Relaxed structures: I4/mcm Ir3Si(001) on R-3m Bi2Te3(0001)

3 cells of Ir3Si(001) on 5 of Bi2Te3(0001), with [110] along [10-10]; the film is strained by +2.9% and −1.0% in the plane and −0.8% along its normal. The learned potential PET-MAD placed the film on the substrate, for up to three pairs of terminations. DFT then relaxed up to 6 Å on each side of the interface, with the rest of the substrate held and the rest of the film rigid, and the same atoms of each slab alone.

The interface (30 Bi, 54 Ir, 18 Si and 45 Te atoms), relaxed in r2SCAN+rVV10:
147
Lattice="0 7.6092 0 -10.983 -3.8046 0 0 0 56" pbc="T T F"
Te -10.976 -3.8 7.538
Te -8.779 0.005 7.538
Te -4.386 0.005 7.538
Te -6.583 3.81 7.538
Te -2.189 3.81 7.538
Bi -8.78 -2.531 9.245
Bi -10.976 1.273 9.245
Bi -6.583 1.273 9.245
Bi -2.19 1.273 9.245
Bi -4.386 5.078 9.245
Te -10.979 -1.264 11.31
Te -6.586 -1.264 11.31
Te -8.783 2.54 11.31
Te -4.39 2.54 11.31
Te -2.193 6.345 11.31
Bi -8.786 0 13.346
Bi -4.393 0 13.346
Bi 0 0 13.346
Bi -6.59 3.805 13.346
Bi -2.197 3.805 13.346
Te -8.786 -2.536 15.065
Te -6.59 1.268 15.065
Te -2.197 1.268 15.065
Te -4.393 5.073 15.065
Te 0 5.073 15.065
Te -6.59 -1.268 18.078
Te -8.786 2.536 18.078
Te -4.393 2.536 18.078
Te 0 2.536 18.078
Te -2.197 6.341 18.078
Bi -8.786 0 19.797
Bi -4.393 0 19.797
Bi 0 0 19.797
Bi -6.59 3.805 19.797
Bi -2.197 3.805 19.797
Te -8.786 -2.536 21.835
Te -6.59 1.268 21.835
Te -2.197 1.268 21.835
Te -4.393 5.073 21.835
Te 0 5.073 21.835
Bi -6.59 -1.268 23.873
Bi -8.786 2.536 23.873
Bi -4.393 2.536 23.873
Bi 0 2.536 23.873
Bi -2.197 6.341 23.873
Te -8.786 0 25.592
Te -4.393 0 25.592
Te 0 0 25.592
Te -6.59 3.805 25.592
Te -2.197 3.805 25.592
Te -8.786 -2.536 28.605
Te -6.59 1.268 28.605
Te -2.197 1.268 28.605
Te -4.393 5.073 28.605
Te 0 5.073 28.605
Bi -6.59 -1.268 30.324
Bi -8.786 2.536 30.324
Bi -4.393 2.536 30.324
Bi 0 2.536 30.324
Bi -2.197 6.341 30.324
Te -8.789 -0.132 32.297
Te -4.405 -0.022 32.336
Te -1.991 3.805 32.322
Te -10.949 3.793 32.358
Te -6.622 3.861 32.571
Bi -4.248 4.586 34.137
Bi -7.193 1.408 34.321
Bi -2.939 1.718 34.295
Bi -10.261 1.659 34.353
Bi -8.78 -0.585 36.605
Te -5.135 -0.529 36.776
Te -1.418 3.32 36.785
Te -8.78 3.354 36.82
Te -1.454 7.093 36.792
Te -5.191 3.263 36.855
Ir -6.964 -0.016 38.648
Ir -9.256 1.379 38.635
Ir -3.288 3.785 38.644
Ir -8.309 -2.409 38.74
Ir -10.606 -1.013 38.677
Ir -3.296 -1.014 38.655
Ir -4.655 1.371 38.706
Ir -1.928 1.4 38.66
Ir -6.978 2.778 38.73
Ir -10.615 3.794 38.673
Ir -5.591 5.197 38.671
Ir -0.982 5.197 38.696
Si -10.611 -2.42 40.624
Ir -8.789 -0.484 40.608
Ir -5.121 -0.516 40.609
Ir -1.467 -0.501 40.611
Si -6.95 1.341 40.632
Si -10.574 1.401 40.635
Si -3.254 1.399 40.644
Ir -8.813 3.285 40.629
Ir -5.115 3.3 40.615
Ir -1.473 3.291 40.607
Si -3.292 5.18 40.606
Si -6.902 5.204 40.655
Ir -9.266 -2.398 42.6
Ir -6.961 -1.008 42.592
Ir -10.625 0 42.583
Ir -3.302 -0.006 42.588
Ir -8.311 1.396 42.604
Ir -5.603 1.4 42.599
Ir -0.986 1.395 42.6
Ir -10.629 2.794 42.595
Ir -3.296 2.796 42.593
Ir -6.962 3.802 42.585
Ir -4.644 5.199 42.596
Ir -1.949 5.205 42.593
Si -10.615 1.393 44.547
Si -3.293 1.393 44.547
Si -6.954 5.198 44.547
Si -10.616 -2.411 44.586
Ir -8.787 -0.504 44.569
Ir -5.125 -0.503 44.567
Ir -1.465 -0.504 44.569
Si -6.955 1.394 44.586
Ir -8.786 3.301 44.567
Ir -5.126 3.301 44.569
Ir -1.465 3.301 44.567
Si -3.294 5.198 44.586
Ir -8.332 -2.407 46.521
Ir -10.618 -0.974 46.531
Ir -3.296 -0.974 46.531
Ir -6.955 -0.04 46.533
Ir -9.236 1.395 46.519
Ir -4.671 1.398 46.521
Ir -1.914 1.395 46.519
Ir -6.957 2.831 46.531
Ir -10.616 3.765 46.533
Ir -3.294 3.765 46.533
Ir -5.575 5.2 46.519
Ir -1.01 5.202 46.521
Si -10.617 -2.409 48.504
Si -6.952 -2.404 48.528
Ir -8.786 -0.506 48.484
Ir -5.125 -0.51 48.484
Ir -1.464 -0.506 48.484
Si -10.613 1.4 48.528
Si -6.956 1.395 48.504
Si -3.291 1.4 48.528
Ir -8.786 3.295 48.484
Ir -5.125 3.299 48.484
Ir -1.464 3.295 48.484
Si -3.295 5.2 48.504

The strained slab of I4/mcm Ir3Si(001) alone (54 Ir and 18 Si atoms), relaxed in r2SCAN+rVV10:
72
Lattice="0 7.6092 0 -10.983 -3.8046 0 0 0 23.04" pbc="T T F"
Ir -8.245 -2.477 6.632
Ir -10.562 -1.076 6.623
Ir -3.24 -1.076 6.623
Ir -6.94 -0.024 6.617
Ir -4.584 1.328 6.632
Ir -9.257 1.378 6.631
Ir -1.935 1.378 6.631
Ir -6.901 2.729 6.623
Ir -10.601 3.781 6.617
Ir -3.279 3.781 6.617
Ir -0.923 5.132 6.632
Ir -5.596 5.182 6.631
Si -10.582 -2.455 8.516
Ir -8.75 -0.544 8.53
Ir -5.093 -0.545 8.536
Si -6.921 1.35 8.516
Ir -8.754 3.26 8.536
Ir -5.089 3.261 8.53
Ir -1.432 3.26 8.536
Si -3.26 5.154 8.516
Ir -1.428 7.065 8.53
Si -10.581 1.361 8.553
Si -3.259 1.361 8.553
Si -6.92 5.166 8.553
Ir -9.225 -2.439 10.49
Ir -6.919 -1.048 10.494
Ir -10.585 -0.04 10.489
Ir -3.264 -0.04 10.489
Ir -8.278 1.353 10.491
Ir -5.564 1.365 10.49
Ir -0.956 1.353 10.491
Ir -10.58 2.757 10.494
Ir -3.258 2.757 10.494
Ir -6.925 3.765 10.489
Ir -4.617 5.158 10.491
Ir -1.903 5.17 10.49
Si -10.58 1.355 12.447
Si -3.258 1.355 12.447
Si -6.919 5.159 12.447
Si -10.582 -2.449 12.485
Ir -8.753 -0.542 12.468
Ir -5.091 -0.542 12.467
Si -6.921 1.355 12.485
Ir -8.752 3.263 12.467
Ir -5.092 3.262 12.468
Ir -1.43 3.263 12.467
Si -3.26 5.16 12.485
Ir -1.431 7.067 12.468
Ir -8.297 -2.445 14.421
Ir -10.583 -1.012 14.431
Ir -3.261 -1.012 14.431
Ir -6.92 -0.078 14.433
Ir -9.201 1.357 14.419
Ir -4.636 1.359 14.421
Ir -1.879 1.357 14.419
Ir -6.922 2.793 14.431
Ir -10.581 3.726 14.433
Ir -3.259 3.726 14.433
Ir -5.54 5.162 14.419
Ir -0.976 5.164 14.421
Si -10.582 -2.448 16.403
Ir -8.751 -0.544 16.384
Ir -5.091 -0.548 16.383
Si -10.578 1.362 16.428
Si -6.921 1.357 16.403
Si -3.256 1.362 16.428
Ir -8.752 3.257 16.383
Ir -5.09 3.261 16.384
Ir -1.43 3.257 16.383
Si -6.917 5.167 16.428
Si -3.26 5.161 16.403
Ir -1.429 7.065 16.384

The interface (30 Bi, 54 Ir, 18 Si and 45 Te atoms), relaxed in r2SCAN+rVV10:
147
Lattice="0 7.6092 0 -10.983 -3.8046 0 0 0 56" pbc="T T F"
Te -10.976 -3.8 7.494
Te -8.779 0.005 7.494
Te -4.386 0.005 7.494
Te -6.583 3.81 7.494
Te -2.189 3.81 7.494
Bi -8.78 -2.531 9.201
Bi -10.976 1.273 9.201
Bi -6.583 1.273 9.201
Bi -2.19 1.273 9.201
Bi -4.386 5.078 9.201
Te -10.979 -1.264 11.265
Te -6.586 -1.264 11.265
Te -8.783 2.54 11.265
Te -4.39 2.54 11.265
Te -2.193 6.345 11.265
Bi -8.786 0 13.302
Bi -4.393 0 13.302
Bi 0 0 13.302
Bi -6.59 3.805 13.302
Bi -2.197 3.805 13.302
Te -8.786 -2.536 15.021
Te -6.59 1.268 15.021
Te -2.197 1.268 15.021
Te -4.393 5.073 15.021
Te 0 5.073 15.021
Te -6.59 -1.268 18.033
Te -8.786 2.536 18.033
Te -4.393 2.536 18.033
Te 0 2.536 18.033
Te -2.197 6.341 18.033
Bi -8.786 0 19.752
Bi -4.393 0 19.752
Bi 0 0 19.752
Bi -6.59 3.805 19.752
Bi -2.197 3.805 19.752
Te -8.786 -2.536 21.791
Te -6.59 1.268 21.791
Te -2.197 1.268 21.791
Te -4.393 5.073 21.791
Te 0 5.073 21.791
Bi -6.59 -1.268 23.829
Bi -8.786 2.536 23.829
Bi -4.393 2.536 23.829
Bi 0 2.536 23.829
Bi -2.197 6.341 23.829
Te -8.786 0 25.548
Te -4.393 0 25.548
Te 0 0 25.548
Te -6.59 3.805 25.548
Te -2.197 3.805 25.548
Te -8.786 -2.536 28.56
Te -6.59 1.268 28.56
Te -2.197 1.268 28.56
Te -4.393 5.073 28.56
Te 0 5.073 28.56
Bi -6.59 -1.268 30.279
Bi -8.786 2.536 30.279
Bi -4.393 2.536 30.279
Bi 0 2.536 30.279
Bi -2.197 6.341 30.279
Te -10.968 3.786 32.239
Te -6.612 3.779 32.246
Te -8.788 -0.007 32.41
Te -4.47 0.046 32.384
Te -2.116 3.853 32.387
Bi -2.19 1.248 34.299
Bi -4.4 5.05 34.291
Bi -8.807 -2.883 34.376
Bi -6.854 1.349 34.43
Bi -10.713 1.385 34.402
Te -10.876 -1.307 35.969
Te -6.703 -1.336 35.977
Te -4.279 2.466 36.003
Te -2.312 6.269 35.998
Te -8.772 2.09 37.164
Ir -10.787 -1.394 38.579
Ir -6.777 -1.388 38.587
Ir -3.817 2.311 38.554
Ir -2.763 6.111 38.552
Si -1.743 0.843 38.716
Si -4.84 4.653 38.718
Si -8.783 -2.947 38.791
Si -8.783 -0.004 38.751
Ir -10.781 3.018 38.776
Ir -6.787 3.017 38.78
Si -5.615 0.844 38.877
Si -0.963 4.648 38.876
Ir -10.118 0.827 40.649
Ir -7.446 0.833 40.646
Ir -5.11 -0.628 40.7
Ir -8.785 3.223 40.685
Ir -1.475 3.175 40.694
Ir -8.782 -1.598 40.767
Ir -2.879 0.796 40.754
Ir -3.702 4.605 40.755
Ir -0.14 0.844 40.873
Ir -5.152 2.246 40.895
Ir -6.44 4.648 40.876
Ir -1.426 6.049 40.891
Ir -3.312 -1.052 42.721
Ir -10.612 -1.01 42.697
Ir -6.956 -1.004 42.697
Si -5.132 0.717 42.734
Si -8.783 0.848 42.73
Ir -10.569 2.733 42.733
Ir -6.996 2.732 42.734
Ir -3.27 2.757 42.722
Si -8.782 4.531 42.718
Si -1.449 4.519 42.731
Si -1.537 0.845 42.776
Si -5.044 4.65 42.777
Ir -10.155 -2.947 44.709
Ir -5.124 -1.519 44.705
Ir -8.784 -0.576 44.696
Ir -6.494 0.857 44.709
Ir -3.747 0.856 44.706
Ir -8.785 2.285 44.705
Ir -1.463 2.285 44.705
Ir -5.123 3.228 44.696
Ir -7.408 4.661 44.706
Ir -2.833 4.662 44.709
Ir -0.086 4.661 44.706
Ir -1.462 7.033 44.696
Ir -10.612 -1.047 46.65
Ir -6.957 -1.042 46.65
Ir -3.29 -1.047 46.65
Si -8.769 0.848 46.601
Si -1.447 0.848 46.601
Ir -10.618 2.762 46.65
Ir -6.951 2.758 46.65
Ir -3.296 2.762 46.65
Si -5.108 4.652 46.601
Si -8.776 -2.937 46.673
Si -5.115 0.867 46.673
Si -1.454 4.672 46.673
Ir -10.116 0.86 48.517
Ir -7.448 0.862 48.531
Ir -2.794 0.86 48.517
Ir -0.126 0.862 48.531
Ir -6.455 4.665 48.517
Ir -3.787 4.666 48.531
Ir -8.783 -1.562 48.574
Ir -5.124 -0.518 48.57
Ir -5.122 2.242 48.574
Ir -8.785 3.287 48.57
Ir -1.463 3.287 48.57
Ir -1.461 6.047 48.574

The strained slab of I4/mcm Ir3Si(001) alone (54 Ir and 18 Si atoms), relaxed in r2SCAN+rVV10:
72
Lattice="0 7.6092 0 -10.983 -3.8046 0 0 0 23.04" pbc="T T F"
Si -8.787 -3.028 6.626
Si -8.786 0.008 6.631
Si -1.717 0.956 6.6
Si -4.87 4.757 6.592
Ir -10.758 -1.317 6.67
Ir -6.827 -1.344 6.669
Si -5.462 0.956 6.745
Ir -3.647 2.544 6.691
Ir -10.934 3.142 6.675
Ir -6.644 3.142 6.68
Si -1.127 4.758 6.74
Ir -2.947 6.349 6.69
Ir -10.139 0.846 8.478
Ir -7.439 0.851 8.474
Ir -8.791 3.21 8.533
Ir -5.091 -0.592 8.588
Ir -1.516 3.212 8.589
Ir -8.788 -1.594 8.658
Ir -2.853 0.815 8.697
Ir -3.743 4.629 8.694
Ir -0.131 0.857 8.834
Ir -5.172 2.255 8.822
Ir -6.466 4.656 8.842
Ir -1.421 6.054 8.818
Ir -10.601 -1.003 10.613
Ir -6.977 -0.997 10.61
Ir -3.32 -1.049 10.641
Si -5.149 0.701 10.642
Si -8.791 0.838 10.587
Ir -10.55 2.71 10.633
Ir -7.031 2.707 10.636
Ir -3.277 2.756 10.639
Si -8.791 4.517 10.603
Si -1.446 4.503 10.643
Si -1.543 0.847 10.708
Si -5.044 4.652 10.709
Ir -10.163 -2.951 12.623
Ir -5.132 -1.522 12.619
Ir -8.791 -0.58 12.61
Ir -6.502 0.854 12.623
Ir -3.755 0.853 12.62
Ir -8.793 2.282 12.619
Ir -1.471 2.282 12.619
Ir -5.13 3.225 12.61
Ir -7.416 4.657 12.62
Ir -2.841 4.658 12.623
Ir -0.094 4.657 12.62
Ir -1.469 7.03 12.61
Si -8.776 0.844 14.515
Si -1.454 0.844 14.515
Si -5.115 4.649 14.515
Si -8.784 -2.941 14.587
Ir -10.62 -1.05 14.564
Ir -6.965 -1.046 14.564
Ir -3.298 -1.05 14.564
Si -5.123 0.864 14.587
Ir -10.626 2.759 14.564
Ir -6.959 2.755 14.564
Ir -3.304 2.759 14.564
Si -1.462 4.668 14.587
Ir -10.124 0.857 16.431
Ir -7.456 0.858 16.445
Ir -2.802 0.857 16.431
Ir -0.134 0.858 16.445
Ir -6.463 4.661 16.431
Ir -3.795 4.663 16.445
Ir -8.79 -1.566 16.488
Ir -5.131 -0.521 16.484
Ir -5.13 2.239 16.488
Ir -8.792 3.284 16.484
Ir -1.47 3.284 16.484
Ir -1.468 6.044 16.488
